Relaxed point defects in BeZnSn2As4 (I-4)

Each is one defect in a periodic cell, named by the atoms that it adds and removes. Nearby atoms may have rearranged, and its site needn't be the most stable one. Unless it was free, the lattice is the bulk crystal's, which may come from another functional.

One interstitial In atom (As24Be6InSn12Zn6, charge +3), loosely relaxed in r2SCAN:
49
Lattice="2.8653 -8.5959 -5.7771 2.8653 8.5959 -5.7771 8.5959 -2.8653 5.7771" pbc="T T T"
Sn 8.578 -0.01 -8.673
Zn 5.726 2.843 -8.659
Zn 5.771 -2.844 -8.644
As 4.312 -4.084 -7.133
As 7.23 -1.615 -7.133
As 4.224 1.682 -7.126
Be 2.872 -8.563 -5.769
Sn 5.754 -5.794 -5.771
Be 8.581 -2.81 -5.782
Sn 5.734 0.03 -5.763
Sn 11.436 -0.001 -5.751
Be 8.59 2.815 -5.812
Be 2.945 2.927 -5.771
Sn 5.736 5.728 -5.768
As 7.393 -4.236 -4.455
As 4.04 -1.519 -4.474
As 4.081 -7.243 -4.386
As 9.807 -1.512 -4.367
As 7.362 1.544 -4.38
As 4.092 4.248 -4.358
As 13.184 -4.119 -4.296
Sn 5.586 -3.032 -3.064
Zn 8.602 0.032 -2.954
Sn 11.473 -2.804 -2.857
Sn 5.739 2.896 -2.882
Zn 8.471 -5.642 -2.812
Zn 2.993 -0.146 -2.782
As 6.966 -1.418 -1.48
As 7.074 -6.985 -1.383
As 10.167 -4.582 -1.447
As 4.35 -4.545 -1.363
As 1.353 -1.203 -1.352
As 4.42 1.216 -1.394
As 10.226 1.446 -1.393
As 7.045 4.595 -1.394
As 10.051 -10.283 -1.327
Be 11.48 -5.791 -0.053
In 8.593 -0.007 -0.084
Sn 8.536 -3.11 -0.049
Be 5.672 -0.076 -0.036
Sn 8.651 3.146 0.033
As 10.29 -7.115 1.343
As 6.861 -4.439 1.404
As 4.504 -1.356 1.396
As 10.2 -1.426 1.41
As 6.996 1.393 1.414
Sn 8.73 -5.616 2.733
Zn 5.725 -2.844 2.881
Sn 8.595 -0.018 3.092

In in place of one Be atom (As24Be5InSn12Zn6, charge +1), loosely relaxed in r2SCAN:
48
Lattice="2.8653 -8.5959 -5.7771 2.8653 8.5959 -5.7771 8.5959 -2.8653 5.7771" pbc="T T T"
Zn 5.774 -2.942 -8.598
Sn 8.664 -0.02 -8.612
Zn 5.696 2.937 -8.594
As 7.252 -1.645 -7.156
As 4.226 -4.101 -7.115
As 4.224 1.644 -7.147
Sn 5.807 -5.688 -5.763
Be 8.609 -2.848 -5.79
Sn 5.752 0.004 -5.778
Sn 5.745 5.681 -5.764
As 7.42 -4.169 -4.377
As 4.106 -1.512 -4.424
As 9.813 -1.507 -4.403
As 7.387 1.517 -4.393
As 4.063 4.199 -4.399
As 4.234 -7.08 -4.215
As 12.945 -4.396 -4.224
Zn 2.934 0.052 -2.972
Zn 8.51 5.672 -2.979
Zn 8.601 -5.72 -2.891
Sn 5.73 -2.853 -2.888
Zn 8.589 -0.008 -2.896
Sn 11.422 2.804 -2.943
Sn 5.725 2.857 -2.901
Sn 11.396 -2.844 -2.831
As 9.927 -10.111 -1.573
As 1.512 -1.363 -1.57
As 7.102 -6.922 -1.364
As 4.398 -4.51 -1.36
As 7.087 -1.216 -1.383
As 4.373 1.215 -1.382
As 10.091 1.203 -1.38
As 7.068 4.522 -1.395
As 10.072 -4.513 -1.344
Sn 8.574 -8.553 0.018
Be 5.729 -5.746 -0.018
Be 11.462 -5.72 -0.008
Sn 8.567 -2.864 0.019
Be 5.725 -0.018 -0.029
Be 11.455 -0.012 -0.019
Sn 8.524 2.827 -0.04
As 4.488 -1.35 1.345
As 10.262 -7.093 1.369
As 6.926 -4.402 1.369
As 10.227 -1.339 1.369
As 6.899 1.348 1.361
Sn 8.612 0.066 2.838
In 8.591 -2.866 5.77

In in place of one Zn atom (As24Be6InSn12Zn5, charge +1), loosely relaxed in r2SCAN:
48
Lattice="2.8653 -8.5959 -5.7771 2.8653 8.5959 -5.7771 8.5959 -2.8653 5.7771" pbc="T T T"
Zn 5.726 -2.875 -8.677
In 5.731 2.862 -8.667
Sn 8.612 -0.025 -8.65
As 4.224 -4.086 -7.166
As 7.233 -1.668 -7.164
As 4.143 1.556 -7.081
Sn 5.766 -5.708 -5.804
Be 8.598 -2.879 -5.799
Be 2.893 -2.843 -5.82
Sn 11.428 -0.027 -5.796
Be 8.624 2.837 -5.763
Sn 5.755 -0.036 -5.743
Sn 5.707 5.768 -5.732
As 4.151 -7.325 -4.483
As 7.392 -4.214 -4.385
As 13.112 -4.224 -4.4
As 4.072 -1.521 -4.382
As 9.788 -1.521 -4.397
As 7.383 1.517 -4.39
As 4.08 4.206 -4.391
Zn 8.6 -5.748 -2.895
Sn 11.429 -2.901 -2.922
Sn 5.76 -2.83 -2.899
Zn 2.869 0.012 -2.893
Zn 8.599 0.004 -2.891
Sn 5.739 2.869 -2.889
Sn 11.428 2.885 -2.869
As 10.094 -10.244 -1.388
As 7.083 -6.949 -1.39
As 10.092 -4.521 -1.385
As 1.36 -1.212 -1.394
As 7.105 -1.204 -1.373
As 4.385 1.215 -1.392
As 10.096 1.214 -1.378
As 7.095 4.514 -1.386
As 4.448 -4.432 -1.293
Sn 8.601 -2.862 0.011
Be 5.736 0.002 -0.017
Be 11.436 0.015 0.01
Sn 8.586 2.862 0.004
Be 11.43 5.701 -0.046
As 10.168 -7.003 1.3
As 6.938 -4.378 1.386
As 4.53 -1.34 1.391
As 10.238 -1.342 1.397
As 6.94 1.343 1.381
Zn 5.729 -2.869 2.881
Sn 8.585 0.002 2.89
